Relaxed crystal structures

LiMn2CuAs2 (P42/nmc), relaxed in r2SCAN:
{"group": "P4_2/nmc", "origin": 1, "cell": {"a": 4.171, "c": 11.734}, "sites": [["Li", "2a", 0, 0, 0], ["Cu", "2b", 0, 0, 0.5], ["Mn", "4c", 0, 0, 0.2523], ["As", "4d", 0, 0.5, 0.1243]]}

LiMn2CuAs2 (Ibam), relaxed in r2SCAN:
{"group": "Ibam", "cell": {"a": 5.912, "b": 11.826, "c": 5.875}, "sites": [["Cu", "4a", 0, 0, 0.25], ["Li", "4b", 0.5, 0, 0.25], ["Mn", "8g", 0, 0.248, 0.25], ["As", "8j", 0.2444, 0.1251, 0]]}

Sr2Mn2CuAs3 (P63/mmc), relaxed in r2SCAN:
{"group": "P6_3/mmc", "cell": {"a": 4.272, "c": 23.14}, "sites": [["Sr", "4e", 0, 0, 0.1579], ["Cu", "2c", "1/3", "2/3", 0.25], ["As", "2d", "1/3", "2/3", 0.75], ["As", "4f", "1/3", "2/3", 0.0723], ["Mn", "4f", "1/3", "2/3", 0.9635]]}

Ba2Mn2CuAs3 (P63/mmc), relaxed in r2SCAN:
{"group": "P6_3/mmc", "cell": {"a": 4.351, "c": 24.502}, "sites": [["Ba", "4e", 0, 0, 0.1559], ["Cu", "2c", "1/3", "2/3", 0.25], ["As", "2d", "1/3", "2/3", 0.75], ["As", "4f", "1/3", "2/3", 0.0676], ["Mn", "4f", "1/3", "2/3", 0.9649]]}

Li4Mn2CuAs3 (P63/mmc), relaxed in r2SCAN:
{"group": "P6_3/mmc", "cell": {"a": 4.207, "c": 22.117}, "sites": [["Li", "4e", 0, 0, 0.1239], ["Li", "4f", "1/3", "2/3", 0.1931], ["Cu", "2d", "1/3", "2/3", 0.75], ["As", "2b", 0, 0, 0.25], ["As", "4f", "1/3", "2/3", 0.0765], ["Mn", "4f", "1/3", "2/3", 0.9626]]}

Li3MnCuAs2 (P63mc), relaxed in r2SCAN:
{"group": "P6_3mc", "cell": {"a": 4.182, "c": 15.1}, "sites": [["As", "2a", 0, 0, 0], ["Li", "2a", 0, 0, 0.1651], ["Li", "2a", 0, 0, 0.3314], ["Mn", "2b", "1/3", "2/3", 0.059], ["As", "2b", "1/3", "2/3", 0.2423], ["Li", "2b", "1/3", "2/3", 0.436], ["Cu", "2b", "1/3", "2/3", 0.7436]]}

Li3MnCuAs2 (Pmm2), relaxed in r2SCAN:
{"group": "Pmm2", "cell": {"a": 4.219, "b": 4.132, "c": 6.083}, "sites": [["Mn", "1a", 0, 0, 0], ["Cu", "1d", 0.5, 0.5, 0.5397], ["As", "1b", 0, 0.5, 0.2656], ["As", "1c", 0.5, 0, 0.7611], ["Li", "1d", 0.5, 0.5, 0.9927], ["Li", "1a", 0, 0, 0.5384], ["Li", "1c", 0.5, 0, 0.2941]]}

Li3MnCuAs2 (Pnma), relaxed in r2SCAN:
{"group": "Pnma", "cell": {"a": 15.085, "b": 4.183, "c": 7.259}, "sites": [["As", "4c", -0.0011, 0.25, 0.7566], ["Li", "4c", 0.1663, 0.25, 0.7377], ["Li", "4c", 0.8329, 0.25, 0.7417], ["Mn", "4c", 0.0618, 0.25, 0.0785], ["As", "4c", 0.2428, 0.25, 0.0815], ["Li", "4c", 0.4428, 0.25, 0.0829], ["Cu", "4c", 0.2546, 0.25, 0.4145]]}
